Relaxed crystal structures

MnNb2N3 (P-62m), relaxed in r2SCAN:
{"group": "P-62m", "cell": {"a": 5.101, "c": 2.816}, "sites": [["Mn", "1a", 0, 0, 0], ["Nb", "2c", "1/3", "2/3", 0], ["N", "3g", 0.3532, 0, 0.5]]}

MnNb2N3 (P63/mcm), relaxed in r2SCAN:
{"group": "P6_3/mcm", "cell": {"a": 5.255, "c": 10.521}, "sites": [["Mn", "4d", "1/3", "2/3", 0], ["Nb", "2b", 0, 0, 0], ["Nb", "6g", 0.6634, 0, 0.25], ["N", "12k", 0.3264, 0, 0.1222]]}

MnNb2N3 (C2/m), relaxed in r2SCAN:
{"group": "C2/m", "cell": {"a": 5.351, "b": 9.271, "c": 5.412, "beta": 108.88}, "sites": [["Mn", "4g", 0, 0.1624, 0], ["Nb", "2b", 0, 0.5, 0], ["Nb", "2c", 0, 0, 0.5], ["Nb", "4h", 0, 0.6838, 0.5], ["N", "4i", 0.2583, 0, 0.2674], ["N", "8j", 0.2476, 0.3356, 0.2399]]}

MnNb2N3 (Cmcm), relaxed in r2SCAN:
{"group": "Cmcm", "cell": {"a": 2.952, "b": 5.225, "c": 16.182}, "sites": [["Mn", "4a", 0, 0, 0], ["Nb", "8f", 0, 0.2845, 0.1617], ["N", "4c", 0, 0.6171, 0.25], ["N", "8f", 0, 0.3846, 0.5797]]}

MnNb2N3 (Pca21), relaxed in r2SCAN:
{"group": "Pca2_1", "cell": {"a": 5.234, "b": 3.012, "c": 16.838}, "sites": [["Mn", "4a", 0.052, 0.2231, 0], ["Nb", "4a", 0.2222, 0.7503, 0.1484], ["Nb", "4a", 0.2229, 0.7489, 0.3187], ["N", "4a", 0.1065, 0.2504, 0.8872], ["N", "4a", 0.1106, 0.2537, 0.5688], ["N", "4a", 0.1122, 0.2505, 0.7312]]}

MnNb2N3 (P6322), relaxed in r2SCAN:
{"group": "P6_322", "cell": {"a": 5.255, "c": 10.524}, "sites": [["Nb", "2c", "1/3", "2/3", 0.25], ["Mn", "2b", 0, 0, 0.25], ["Mn", "2d", "1/3", "2/3", 0.75], ["Nb", "6g", 0.3315, 0, 0], ["N", "12i", 0.6599, 0.9943, 0.1276]]}

MnNb2N3 (Cmcm), relaxed in r2SCAN:
{"group": "Cmcm", "cell": {"a": 3.038, "b": 15.75, "c": 10.548}, "sites": [["Nb", "4a", 0, 0, 0], ["Mn", "8f", 0, 0.3253, 0.0016], ["Nb", "4c", 0, 0.1122, 0.25], ["Nb", "4c", 0, 0.4452, 0.25], ["Nb", "4c", 0, 0.7788, 0.25], ["N", "8f", 0, 0.2222, 0.1276], ["N", "8f", 0, 0.5553, 0.1212], ["N", "8f", 0, 0.8915, 0.1218]]}

MnNb2N3 (P63/mmc), relaxed in r2SCAN:
{"group": "P6_3/mmc", "cell": {"a": 2.968, "c": 32.467}, "sites": [["N", "2a", 0, 0, 0], ["Mn", "4f", "1/3", "2/3", 0.5376], ["N", "4f", "1/3", "2/3", 0.076], ["Nb", "4e", 0, 0, 0.1174], ["N", "4f", "1/3", "2/3", 0.1621], ["Nb", "4e", 0, 0, 0.2057], ["N", "2c", "1/3", "2/3", 0.25]]}

MnNb2N3 (Cmcm), relaxed in r2SCAN:
{"group": "Cmcm", "cell": {"a": 9.078, "b": 5.234, "c": 21.341}, "sites": [["N", "4a", 0, 0, 0], ["N", "8e", 0.3468, 0, 0], ["Nb", "8f", 0, 0.3345, 0.0626], ["Mn", "16h", 0.3332, 0.3443, 0.0568], ["N", "8f", 0, 0.663, 0.1207], ["N", "16h", 0.3344, 0.6694, 0.121], ["Nb", "8f", 0, -0.0017, 0.1832], ["Nb", "16h", 0.3323, 0.0016, 0.183], ["N", "4c", 0, 0.664, 0.25], ["N", "8g", 0.3347, 0.6688, 0.25]]}

MnNb2N3 (P63/mmc), relaxed in r2SCAN:
{"group": "P6_3/mmc", "cell": {"a": 2.959, "c": 32.842}, "sites": [["Mn", "4f", "1/3", "2/3", 0.536], ["Nb", "4f", "1/3", "2/3", 0.6186], ["Nb", "4f", "1/3", "2/3", 0.7062], ["N", "2a", 0, 0, 0], ["N", "2c", "1/3", "2/3", 0.25], ["N", "4f", "1/3", "2/3", 0.0774], ["N", "4f", "1/3", "2/3", 0.163]]}
